Relaxed structures: MgYGe

Films of MgYGe with (001) faces were cut to different thicknesses. Each has the bulk's composition, and bare surfaces. Indices refer to the conventional cell of the ordered crystal (I4/mmm). The in-plane lattice was held at the bulk's, and all atoms relaxed.

MgYGe (I4/mmm), relaxed in PBEsol (our DFT code):
{"group": "I4/mmm", "cell": {"a": 4.143, "c": 15.138}, "sites": [["Ge", "4e", 0, 0, 0.3646], ["Mg", "4c", 0, 0.5, 0], ["Y", "4e", 0, 0, 0.1702]]}

MgYGe (I4/mmm), relaxed in AM05 (SIESTA):
{"group": "I4/mmm", "cell": {"a": 4.156, "c": 15.21}, "sites": [["Ge", "4e", 0, 0, 0.3637], ["Mg", "4c", 0, 0.5, 0], ["Y", "4e", 0, 0, 0.1704]]}

The (001) surface of MgYGe (I4/mmm), 7.6 Å film, relaxed in r2SCAN (our DFT code):
6
Lattice="4.1816 0 0 0 4.1816 0 0 0 18.1489" pbc="T T F"
Y 2.091 2.091 6.569
Ge 0 0 6.981
Mg 2.091 0 9.074
Mg 0 2.091 9.074
Ge 0 0 11.168
Y 2.091 2.091 11.58

The (001) surface of MgYGe (I4/mmm), 7.6 Å film, relaxed in PBEsol (our DFT code):
6
Lattice="4.143 0 0 0 4.143 0 0 0 18.1489" pbc="T T F"
Y 2.072 2.072 6.589
Ge 0 0 6.981
Mg 2.072 0 9.074
Mg 0 2.072 9.074
Ge 0 0 11.168
Y 2.072 2.072 11.559

The (001) surface of MgYGe (I4/mmm), 7.6 Å film, relaxed in AM05 (SIESTA):
6
Lattice="4.1562 0 0 0 4.1562 0 0 0 18.1489" pbc="T T F"
Y 2.078 2.078 6.59
Ge 0 0 6.931
Mg 2.078 0 9.074
Mg 0 2.078 9.074
Ge 0 0 11.218
Y 2.078 2.078 11.559

The (001) surface of MgYGe (I4/mmm), 15.1 Å film, relaxed in r2SCAN (our DFT code):
12
Lattice="4.1816 0 0 0 4.1816 0 0 0 25.7188" pbc="T T F"
Y 2.091 2.091 6.53
Ge 0 0 6.945
Mg 2.091 0 9.046
Mg 0 2.091 9.046
Ge 0 0 11.099
Y 2.091 2.091 11.625
Y 0 0 14.094
Ge 2.091 2.091 14.62
Mg 2.091 0 16.673
Mg 0 2.091 16.673
Ge 2.091 2.091 18.774
Y 0 0 19.189

The (001) surface of MgYGe (I4/mmm), 15.1 Å film, relaxed in PBEsol (our DFT code):
12
Lattice="4.143 0 0 0 4.143 0 0 0 25.7188" pbc="T T F"
Y 2.072 2.072 6.576
Ge 0 0 6.972
Mg 2.072 0 9.08
Mg 0 2.072 9.08
Ge 0 0 11.127
Y 2.072 2.072 11.643
Y 0 0 14.076
Ge 2.072 2.072 14.592
Mg 2.072 0 16.639
Mg 0 2.072 16.639
Ge 2.072 2.072 18.747
Y 0 0 19.143

The (001) surface of MgYGe (I4/mmm), 15.1 Å film, relaxed in AM05 (SIESTA):
12
Lattice="4.1562 0 0 0 4.1562 0 0 0 25.7188" pbc="T T F"
Y 2.078 2.078 6.56
Ge 0 0 6.904
Mg 2.078 0 9.065
Mg 0 2.078 9.065
Ge 0 0 11.131
Y 2.078 2.078 11.641
Y 0 0 14.078
Ge 2.078 2.078 14.587
Mg 2.078 0 16.653
Mg 0 2.078 16.653
Ge 2.078 2.078 18.815
Y 0 0 19.159

The (001) surface of MgYGe (I4/mmm), 22.7 Å film, relaxed in r2SCAN (our DFT code):
18
Lattice="4.1816 0 0 0 4.1816 0 0 0 33.2887" pbc="T T F"
Y 2.091 2.091 6.501
Ge 0 0 6.916
Mg 2.091 0 9.018
Mg 0 2.091 9.018
Ge 0 0 11.067
Y 2.091 2.091 11.598
Y 0 0 14.061
Ge 2.091 2.091 14.586
Mg 2.091 0 16.644
Mg 0 2.091 16.644
Ge 2.091 2.091 18.703
Y 0 0 19.228
Y 2.091 2.091 21.691
Ge 0 0 22.222
Mg 2.091 0 24.271
Mg 0 2.091 24.271
Ge 0 0 26.372
Y 2.091 2.091 26.788

The (001) surface of MgYGe (I4/mmm), 22.7 Å film, relaxed in PBEsol (our DFT code):
18
Lattice="4.143 0 0 0 4.143 0 0 0 33.2887" pbc="T T F"
Y 2.072 2.072 6.581
Ge 0 0 6.977
Mg 2.072 0 9.085
Mg 0 2.072 9.085
Ge 0 0 11.126
Y 2.072 2.072 11.648
Y 0 0 14.076
Ge 2.072 2.072 14.59
Mg 2.072 0 16.644
Mg 0 2.072 16.644
Ge 2.072 2.072 18.699
Y 0 0 19.213
Y 2.072 2.072 21.64
Ge 0 0 22.163
Mg 2.072 0 24.203
Mg 0 2.072 24.203
Ge 0 0 26.312
Y 2.072 2.072 26.708

The (001) surface of MgYGe (I4/mmm), 22.7 Å film, relaxed in AM05 (SIESTA):
18
Lattice="4.1562 0 0 0 4.1562 0 0 0 33.2887" pbc="T T F"
Y 2.078 2.078 6.548
Ge 0 0 6.893
Mg 2.078 0 9.054
Mg 0 2.078 9.054
Ge 0 0 11.114
Y 2.078 2.078 11.629
Y 0 0 14.059
Ge 2.078 2.078 14.569
Mg 2.078 0 16.644
Mg 0 2.078 16.644
Ge 2.078 2.078 18.72
Y 0 0 19.229
Y 2.078 2.078 21.66
Ge 0 0 22.174
Mg 2.078 0 24.234
Mg 0 2.078 24.234
Ge 0 0 26.395
Y 2.078 2.078 26.741
